Relaxed surfaces of La2S3 (Pnma)

Miller indices refer to the conventional cell with roughly a = 11.1 Å, b = 4.1 Å, c = 10.9 Å. A slab's termination, or an adsorbate's site, needn't be the most stable one. Unless it was free, the lattice is the bulk crystal's, which may come from another functional.

A (100) slab (8 La and 12 S atoms), relaxed in r2SCAN:
20
Lattice="4.137 0 0 0 10.943 0 0 0 26.3651" pbc="T T F"
S 1.034 1.907 7.804
La 3.103 0.298 8.455
S 3.103 5.001 9.071
S 1.034 9.359 9.571
La 1.034 3.591 10.278
La 3.103 7.425 10.413
S 3.103 1.424 10.968
S 1.034 6.09 11.84
La 1.034 10.84 12.477
S 3.103 8.789 12.936
S 1.034 3.318 13.429
La 3.103 5.368 13.888
S 3.103 0.618 14.525
S 1.034 6.895 15.397
La 1.034 1.954 15.952
La 3.103 9.062 16.087
S 3.103 3.888 16.794
S 1.034 10.473 17.294
La 1.034 5.77 17.91
S 3.103 7.379 18.561

A (013) slab (32 La and 48 S atoms), relaxed in r2SCAN:
80
Lattice="11.2038 0 0 0 16.5464 0 0 0 25.0952" pbc="T T F"
S 2.817 8.01 7.816
S 2.785 16.283 7.816
La 5.706 7.68 8.026
La 11.1 15.954 8.026
S 10.044 2.031 8.112
S 6.762 10.304 8.112
La 3.593 2.385 8.151
S 5.237 4.807 8.171
La 2.009 10.659 8.151
S 0.365 13.08 8.171
S 1.612 4.468 8.698
S 8.271 6.648 8.743
S 3.99 12.741 8.698
S 8.535 14.921 8.743
S 6.1 1.364 8.892
La 0.09 6.808 8.904
S 10.705 9.637 8.892
La 5.512 15.082 8.904
La 7.815 3.744 9.194
La 8.99 12.017 9.194
La 0.174 2.605 10.513
La 5.428 10.878 10.513
La 3.602 5.391 10.633
La 2 13.665 10.633
S 5.145 7.911 10.811
S 0.457 16.185 10.811
S 3.088 2.441 10.913
S 9.966 5.075 10.895
S 2.514 10.714 10.913
S 6.84 13.349 10.895
S 1.405 7.401 11.36
S 4.197 15.674 11.36
S 8.688 1.703 11.537
S 8.118 9.976 11.537
S 6.231 4.473 11.606
S 10.575 12.746 11.606
La 5.752 1.578 11.761
La 7.774 6.977 11.767
La 11.054 9.851 11.761
La 9.032 15.25 11.767
La 2.172 0.265 13.328
La 0.15 5.664 13.334
La 3.43 8.538 13.328
La 5.452 13.938 13.334
S 0.629 2.769 13.489
S 4.973 11.043 13.489
S 3.086 5.539 13.558
S 2.516 13.812 13.558
S 9.799 8.115 13.735
S 7.007 16.388 13.735
S 4.364 2.167 14.2
S 8.69 4.801 14.182
S 1.238 10.44 14.2
S 8.116 13.075 14.182
S 6.059 7.604 14.284
S 10.747 15.877 14.284
La 9.204 1.851 14.463
La 7.602 10.124 14.463
La 5.776 4.637 14.582
La 11.03 12.911 14.582
La 2.213 3.499 15.901
La 3.389 11.772 15.901
La 5.692 0.434 16.192
S 0.498 5.878 16.203
La 11.114 8.707 16.192
S 5.104 14.152 16.203
S 2.669 0.595 16.352
S 7.214 2.774 16.398
S 2.933 8.868 16.352
S 9.592 11.048 16.398
S 10.839 2.435 16.924
La 9.195 4.857 16.945
S 5.967 10.709 16.924
La 7.611 13.13 16.945
S 4.442 5.211 16.984
S 1.16 13.484 16.984
La 5.498 7.835 17.069
La 0.104 16.108 17.069
S 8.387 7.505 17.279
S 8.419 15.778 17.279

A (101) slab (16 La and 24 S atoms), relaxed in r2SCAN:
40
Lattice="4.137 0 0 0 15.6613 0 0 0 30.836" pbc="T T F"
S 3.103 0.581 7.927
S 1.034 12.607 8.353
S 3.103 4.341 8.931
La 1.034 2.081 9.129
La 1.034 10.262 9.609
S 3.103 8.093 9.773
La 3.103 14.018 9.751
La 1.034 5.914 10.073
S 3.103 1.045 11.086
S 3.103 11.236 11.239
S 1.034 13.934 11.956
S 1.034 3.796 12.062
S 1.034 6.958 12.765
La 1.034 0.972 13.012
La 3.103 8.927 13.016
La 3.103 4.905 13.877
La 3.103 12.886 13.89
S 1.034 10.664 14.107
S 3.103 2.108 14.836
S 1.034 14.664 15.178
S 3.103 7.906 15.658
S 1.034 4.8 16
S 3.103 11.906 16.729
La 1.034 9.684 16.946
La 1.034 2.004 16.959
La 3.103 5.937 17.824
La 1.034 13.643 17.82
S 3.103 15.612 18.071
S 3.103 3.112 18.774
S 3.103 8.636 18.88
S 1.034 11.334 19.597
S 1.034 5.864 19.75
La 3.103 0.995 20.763
La 1.034 8.552 21.085
S 1.034 14.477 21.063
La 3.103 12.307 21.227
La 3.103 4.828 21.707
S 1.034 2.568 21.905
S 3.103 9.963 22.483
S 1.034 6.328 22.909

A (301) slab (24 La and 36 S atoms), relaxed in r2SCAN with the first 22 atoms held:
60
Lattice="4.137 0 0 0 34.6883 0 0 0 26.352" pbc="T T F"
S 1.034 13.403 11.354
S 3.103 10.429 11.463
S 3.103 34.301 11.704
S 1.034 21.037 11.815
S 3.103 18.103 12.095
La 3.103 15.197 12.44
S 3.103 30.404 12.361
La 1.034 32.487 12.599
La 3.103 22.884 12.901
La 3.103 5.693 12.953
S 3.103 26.37 13.129
S 1.034 7.819 13.223
La 1.034 28.496 13.399
La 1.034 11.304 13.451
La 3.103 1.702 13.753
La 1.034 18.992 13.912
S 1.034 3.785 13.991
S 1.034 16.086 14.257
S 3.103 13.152 14.537
S 1.034 34.576 14.648
S 1.034 23.76 14.889
S 3.103 20.785 14.998
S 1.034 2.965 8.072
S 3.103 23.824 8.284
S 1.034 11.106 8.387
S 3.103 7.554 8.516
S 3.103 19.899 8.787
La 3.103 4.851 8.957
La 1.034 22.052 9.108
La 3.103 12.594 9.439
S 3.103 15.919 9.565
La 3.103 30.185 9.618
S 1.034 32.074 9.603
La 1.034 18.047 9.882
La 1.034 8.745 10.038
S 1.034 28.124 9.972
La 1.034 1.189 10.057
La 3.103 25.827 10.221
S 1.034 5.653 10.823
S 3.103 2.817 11.146
S 1.034 24.206 11.152
S 3.103 9.983 15.199
S 1.034 31.371 15.206
S 3.103 28.536 15.529
La 1.034 8.362 16.131
La 3.103 25.444 16.314
La 3.103 33 16.295
S 3.103 6.065 16.38
La 3.103 16.142 16.47
S 3.103 2.115 16.749
La 1.034 4.004 16.734
S 1.034 18.27 16.787
La 1.034 21.595 16.913
La 3.103 12.137 17.244
La 1.034 29.338 17.395
S 1.034 14.29 17.565
S 1.034 26.635 17.835
S 3.103 23.083 17.965
S 1.034 10.364 18.068
S 3.103 31.223 18.28
